Relaxed surfaces of Ti2N (I41/amd)

Miller indices refer to the conventional cell with roughly a = 4.1 Å, c = 8.8 Å. A slab's termination, or an adsorbate's site, needn't be the most stable one. Unless it was free, the lattice is the bulk crystal's, which may come from another functional.

A (112) slab (8 N and 16 Ti atoms), relaxed in RPBE:
24
Lattice="5.3571 0 0 0 5.9022 0 0 0 24.5518" pbc="T T F"
N 1.66 0.772 7.616
Ti 3.341 0.674 8.47
Ti 0.731 2.222 8.451
Ti 0.902 5.159 8.64
Ti 3.585 3.67 8.748
N 5.311 3.671 9.795
N 2.64 5.175 9.818
Ti 1.678 3.661 10.92
Ti 4.355 5.126 11
Ti 4.657 2.171 11.101
Ti 1.955 0.714 11.165
N 3.689 0.739 12.279
N 1.002 2.212 12.273
Ti 2.736 2.237 13.386
Ti 0.034 0.78 13.45
Ti 0.336 3.727 13.552
Ti 3.013 5.192 13.632
N 2.051 3.679 14.734
N 4.737 5.182 14.756
Ti 1.106 5.183 15.804
Ti 3.789 3.694 15.912
Ti 3.96 0.729 16.101
Ti 1.351 2.277 16.082
N 3.031 2.18 16.935

A (112) slab with H added as an adsorbate (1 H, 16 N and 32 Ti atoms), relaxed in RPBE with the first 26 atoms held:
49
Lattice="5.3571 5.9022 0 -5.3571 5.9022 0 0 0 24.5518" pbc="T T F"
N -3.697 6.674 6.366
N 1.66 6.674 6.366
Ti 0.731 2.222 7.201
Ti -2.017 6.576 7.22
Ti 3.341 6.576 7.22
Ti 0.731 8.124 7.201
Ti -4.455 5.159 7.39
Ti 0.902 5.159 7.39
Ti -1.772 3.67 7.498
Ti -1.772 9.572 7.498
N -0.046 3.671 8.545
N -0.046 9.573 8.545
N -2.717 5.175 8.568
N 2.64 5.175 8.568
Ti 1.678 3.661 9.67
Ti -1.002 5.126 9.75
Ti 4.355 5.126 9.75
Ti 1.678 9.563 9.67
Ti -0.7 2.171 9.851
Ti -3.402 6.616 9.915
Ti 1.955 6.616 9.915
Ti -0.7 8.073 9.851
N 1.002 2.212 11.023
N -1.668 6.642 11.029
N 3.689 6.642 11.029
N 1.002 8.114 11.023
Ti -2.616 8.146 12.135
Ti 2.737 8.145 12.129
Ti 0.035 0.775 12.188
Ti 0.037 6.675 12.202
Ti 0.331 3.718 12.311
Ti 0.333 9.628 12.308
Ti -2.347 5.198 12.385
Ti 3.01 5.202 12.392
N -3.305 3.676 13.477
N 2.047 3.675 13.494
N -0.623 5.176 13.508
N -0.621 11.095 13.505
Ti -4.26 5.182 14.561
Ti 1.101 5.157 14.567
Ti -1.588 3.696 14.656
Ti -1.578 9.617 14.661
Ti 1.377 2.24 14.837
Ti 1.326 8.185 14.822
Ti -1.385 6.629 14.851
Ti 3.965 6.65 14.859
H 0.358 0.697 15.687
N -2.294 8.09 15.685
N 2.996 8.078 15.676

A (112) slab with H added as an adsorbate (1 H, 16 N and 32 Ti atoms), relaxed in RPBE with the first 26 atoms held:
49
Lattice="5.3571 5.9022 0 -5.3571 5.9022 0 0 0 24.5518" pbc="T T F"
N -3.697 6.674 6.366
N 1.66 6.674 6.366
Ti 0.731 2.222 7.201
Ti -2.017 6.576 7.22
Ti 3.341 6.576 7.22
Ti 0.731 8.124 7.201
Ti -4.455 5.159 7.39
Ti 0.902 5.159 7.39
Ti -1.772 3.67 7.498
Ti -1.772 9.572 7.498
N -0.046 3.671 8.545
N -0.046 9.573 8.545
N -2.717 5.175 8.568
N 2.64 5.175 8.568
Ti 1.678 3.661 9.67
Ti -1.002 5.126 9.75
Ti 4.355 5.126 9.75
Ti 1.678 9.563 9.67
Ti -0.7 2.171 9.851
Ti -3.402 6.616 9.915
Ti 1.955 6.616 9.915
Ti -0.7 8.073 9.851
N 1.002 2.212 11.023
N -1.668 6.642 11.029
N 3.689 6.642 11.029
N 1.002 8.114 11.023
Ti -2.612 8.164 12.118
Ti 2.746 8.16 12.12
Ti 0.039 0.773 12.201
Ti 0.032 6.692 12.218
Ti 0.33 3.716 12.305
Ti 0.324 9.633 12.294
Ti -2.373 5.221 12.404
Ti 3.002 5.209 12.394
N -3.307 3.675 13.491
N 2.037 3.692 13.491
N -0.636 5.168 13.459
N -0.637 11.077 13.508
Ti -4.293 5.138 14.579
Ti 1.024 5.111 14.629
Ti -1.558 3.71 14.693
Ti -1.578 9.581 14.656
Ti 1.368 2.21 14.768
Ti 1.368 8.135 14.776
Ti -1.395 6.577 14.894
Ti 3.949 6.619 14.851
N -2.326 8.053 15.665
N 3.021 8.072 15.676
H -0.553 5.041 15.871
